Computed properties of BePr3PS4 (P-43m)

This crystal was built from BeLa3PSe4 (P-43m; itself a randomly generated crystal) by replacing La by Pr, then replacing Se by S.

How was it computed?
We optimised the atoms and lattice with plane-wave PBEsol in VASP, keeping the symmetry. For comparison we relaxed it with the machine-learned potential PET-OMat-S.

Computing times, on virtual CPUs of a shared server
Method | k-points | One run
PBEsol (VASP) | 5×5×5 | 3.9 min on 6 CPUs
PET-OMat-S | n/a | under 1 s on 1 CPU
One run is the wall time to compute the 9-atom cell from scratch, at fixed geometry with those k-points, plus any analysis of its bands, orbitals and charges, which differs between methods.

The density of states is a broadened average over interpolated bands, and can be 20% or more from the value at the Fermi level itself. The formation energy's elemental references include orthorhombic P and the S8 molecule. PBEsol: Without U the 4f levels lie too near the Fermi level. The spins were started parallel, and another order may lie lower.

Where are the atoms?
The crystal is cubic (P-43m). Its primitive cell in POSCAR format:
BePr3PS4
1.0
5.9597 0 0
0 5.9597 0
0 0 5.9597
Be P S Pr
1 1 4 3
Direct
0.5 0.5 0.5
0 0 0
0.2996 0.2996 0.2996
0.7004 0.7004 0.2996
0.7004 0.2996 0.7004
0.2996 0.7004 0.7004
0 0.5 0
0.5 0 0
0 0 0.5

What does the calculation predict?
Property | PBEsol | PET-OMat-S
Formation energy (eV/atom) | −1.507 | −1.554
Spin moment per atom (μB) | 0.67 | n/a
Volume per atom (Å³) | 23.52 | 25.11
Bulk modulus (GPa) | n/a | 68
Density of states at E_F (states/eV per atom) | 2.70 | n/a

It has no band gap in PBEsol, and the states at the Fermi level are mainly Pr f.

What is known of its stability?
At 0 K, PET-OMat-S finds a vibration that is very soft or unstable.